Relaxed surfaces of NiCu3Be4 (I4/mmm)

Miller indices refer to the conventional cell with roughly a = 3.8 Å, c = 10.6 Å. A slab's termination, or an adsorbate's site, needn't be the most stable one. Unless it was free, the lattice is the bulk crystal's, which may come from another functional.

A (001) slab (12 Be, 9 Cu and 3 Ni atoms), relaxed in r2SCAN with the first 8 atoms held:
24
Lattice="3.7408 0 0 0 3.7408 0 0 0 28.8091" pbc="T T F"
Cu 1.87 1.87 12.412
Cu 0 0 12.466
Be 1.87 0 13.823
Be 0 1.87 13.823
Ni 0 0 15.11
Cu 1.87 1.87 15.11
Be 1.87 0 16.397
Be 0 1.87 16.397
Cu 0 0 7.128
Cu 1.87 1.87 7.161
Be 1.87 0 8.467
Be 0 1.87 8.467
Cu 0 0 9.812
Ni 1.87 1.87 9.794
Be 1.87 0 11.06
Be 0 1.87 11.06
Cu 0 0 17.752
Cu 1.87 1.87 17.823
Be 1.87 0 19.154
Be 0 1.87 19.154
Cu 0 0 20.447
Ni 1.87 1.87 20.542
Be 1.87 0 21.599
Be 0 1.87 21.599

A (114) slab (24 Be, 18 Cu and 6 Ni atoms), relaxed in r2SCAN:
48
Lattice="5.2903 0 0 2.6452 7.5182 0 0 0 23.6054" pbc="T T F"
Cu 2.645 0.024 7.109
Be 1.243 1.844 7.095
Be 4.047 1.844 7.095
Cu 2.645 3.722 7.109
Cu 5.29 3.788 7.144
Be 3.924 5.679 7.179
Be 6.657 5.679 7.179
Ni 2.645 7.516 7.219
Be 3.98 7.495 8.93
Be 6.601 7.495 8.93
Cu 2.645 1.913 9.001
Cu 5.29 1.875 9.035
Be 3.964 3.811 8.964
Be 6.617 3.811 8.964
Ni 5.29 5.643 8.972
Cu 2.645 5.658 9.056
Cu 2.645 0.013 10.798
Ni 2.645 3.797 10.822
Cu 5.29 3.755 10.808
Cu 5.29 0.044 10.88
Be 1.348 1.933 10.945
Be 3.943 1.933 10.945
Be 4.012 5.632 10.863
Be 6.569 5.632 10.863
Be 1.367 0.098 12.743
Be 3.924 0.098 12.743
Be 3.993 3.797 12.66
Be 6.588 3.797 12.66
Cu 2.645 5.686 12.725
Ni 5.29 1.933 12.783
Cu 2.645 1.975 12.797
Cu 5.29 5.717 12.807
Cu 5.29 0.072 14.549
Ni 2.645 0.087 14.633
Be 1.318 1.919 14.641
Be 3.972 1.919 14.641
Cu 5.29 3.817 14.605
Cu 2.645 3.855 14.57
Be 3.98 5.753 14.676
Be 6.601 5.753 14.676
Be 1.279 0.051 16.426
Be 4.011 0.051 16.426
Ni 2.645 5.732 16.386
Cu 2.645 1.942 16.462
Cu 5.29 2.008 16.497
Be 1.402 3.886 16.511
Be 3.888 3.886 16.511
Cu 5.29 5.706 16.496

A (100) slab (24 Be, 18 Cu and 6 Ni atoms), relaxed in r2SCAN:
48
Lattice="3.7408 0 0 0 10.6839 0 0 0 23.492" pbc="T T F"
Cu 1.87 0 7.069
Be 0 1.305 7.148
Cu 1.87 2.714 7.093
Be 0 4.106 7.065
Be 0 6.577 7.065
Cu 1.87 7.97 7.093
Be 0 9.379 7.148
Ni 1.87 5.342 7.18
Be 1.87 1.287 8.885
Be 1.87 4.055 8.93
Be 1.87 6.629 8.93
Be 1.87 9.397 8.885
Ni 0 0 8.971
Cu 0 2.662 8.965
Cu 0 5.342 8.997
Cu 0 8.022 8.965
Cu 1.87 0 10.768
Be 0 1.298 10.835
Cu 1.87 2.698 10.78
Ni 1.87 5.342 10.808
Cu 1.87 7.986 10.78
Be 0 9.386 10.835
Be 0 4.05 10.861
Be 0 6.634 10.861
Be 1.87 1.292 12.631
Be 1.87 9.392 12.631
Ni 0 0 12.684
Cu 0 2.644 12.712
Be 1.87 4.044 12.657
Cu 0 5.342 12.724
Be 1.87 6.64 12.657
Cu 0 8.04 12.712
Cu 1.87 0 14.495
Cu 1.87 2.68 14.527
Ni 1.87 5.342 14.521
Cu 1.87 8.004 14.527
Be 0 1.287 14.562
Be 0 4.055 14.607
Be 0 6.629 14.607
Be 0 9.397 14.562
Ni 0 0 16.312
Be 1.87 4.037 16.344
Be 1.87 6.647 16.344
Be 1.87 1.236 16.427
Cu 0 2.628 16.399
Cu 0 5.342 16.423
Cu 0 8.056 16.399
Be 1.87 9.448 16.427

A (116) slab (56 Be, 42 Cu and 14 Ni atoms), relaxed in r2SCAN:
112
Lattice="5.2903 0 0 0 19.132 0 0 0 24.525" pbc="T T F"
Cu 0 1.488 7.273
Cu 2.645 1.51 7.308
Be 1.351 13.08 7.596
Be 3.939 13.08 7.596
Be 1.288 3.355 7.651
Be 4.002 3.355 7.651
Cu 2.645 14.861 7.785
Cu 2.645 5.173 7.921
Ni 0 14.743 7.879
Ni 0 5.119 8.018
Be 1.23 16.587 8.113
Be 4.06 16.587 8.113
Be 1.246 6.944 8.225
Be 4.045 6.944 8.225
Cu 2.645 18.41 8.506
Cu 0 8.828 8.634
Cu 2.645 8.765 8.595
Cu 0 18.463 8.56
Be 1.357 10.693 8.864
Be 3.934 10.693 8.864
Be 1.321 1.132 9.079
Be 3.969 1.132 9.079
Cu 0 12.484 9.219
Ni 2.645 12.478 9.186
Ni 2.645 2.958 9.421
Cu 0 2.966 9.489
Be 1.331 14.36 9.566
Be 3.96 14.36 9.566
Be 1.338 4.783 9.704
Be 3.953 4.783 9.704
Cu 0 16.242 10.005
Cu 2.645 16.29 9.985
Cu 0 6.638 10.138
Cu 2.645 6.676 10.129
Be 1.313 18.135 10.428
Be 3.977 18.135 10.428
Be 1.318 8.55 10.452
Be 3.973 8.55 10.452
Ni 0 10.395 10.701
Cu 2.645 10.376 10.733
Ni 0 0.797 10.855
Cu 2.645 0.78 10.862
Be 1.334 12.202 11.044
Be 3.956 12.202 11.044
Be 1.355 2.595 11.244
Be 3.935 2.595 11.244
Cu 2.645 14.05 11.382
Cu 0 14.073 11.457
Cu 0 4.487 11.63
Cu 2.645 4.477 11.573
Be 1.334 15.917 11.868
Be 3.956 15.917 11.868
Be 1.318 6.334 12.012
Be 3.972 6.334 12.012
Cu 0 8.161 12.262
Ni 2.645 8.161 12.262
Cu 0 17.727 12.262
Ni 2.645 17.727 12.262
Be 1.318 9.987 12.513
Be 3.972 9.987 12.513
Be 1.334 0.404 12.657
Be 3.956 0.404 12.657
Cu 0 11.835 12.895
Cu 2.645 11.844 12.952
Cu 0 2.248 13.068
Cu 2.645 2.271 13.143
Be 1.355 13.726 13.281
Be 3.935 13.726 13.281
Be 1.334 4.119 13.481
Be 3.956 4.119 13.481
Ni 0 15.524 13.67
Cu 2.645 15.541 13.663
Ni 0 5.926 13.824
Cu 2.645 5.945 13.792
Be 1.318 7.771 14.073
Be 3.973 7.771 14.073
Be 1.313 17.318 14.097
Be 3.977 17.318 14.097
Cu 2.645 9.645 14.396
Cu 0 9.683 14.387
Cu 2.645 0.031 14.54
Cu 0 0.079 14.52
Be 1.338 11.538 14.821
Be 3.953 11.538 14.821
Be 1.331 1.961 14.959
Be 3.96 1.961 14.959
Cu 0 13.355 15.036
Ni 2.645 13.363 15.104
Cu 0 3.838 15.306
Ni 2.645 3.843 15.339
Be 1.321 15.19 15.446
Be 3.969 15.19 15.446
Be 1.357 5.628 15.661
Be 3.934 5.628 15.661
Cu 0 7.493 15.891
Cu 2.645 7.556 15.93
Cu 0 16.99 15.965
Cu 2.645 17.043 16.019
Be 1.246 9.377 16.3
Be 4.045 9.377 16.3
Be 1.23 18.866 16.412
Be 4.06 18.866 16.412
Ni 0 11.202 16.507
Ni 0 1.578 16.646
Cu 2.645 11.148 16.604
Cu 2.645 1.46 16.74
Be 1.351 3.241 16.929
Be 3.939 3.241 16.929
Be 1.288 12.966 16.874
Be 4.002 12.966 16.874
Cu 2.645 14.811 17.217
Cu 0 14.833 17.252
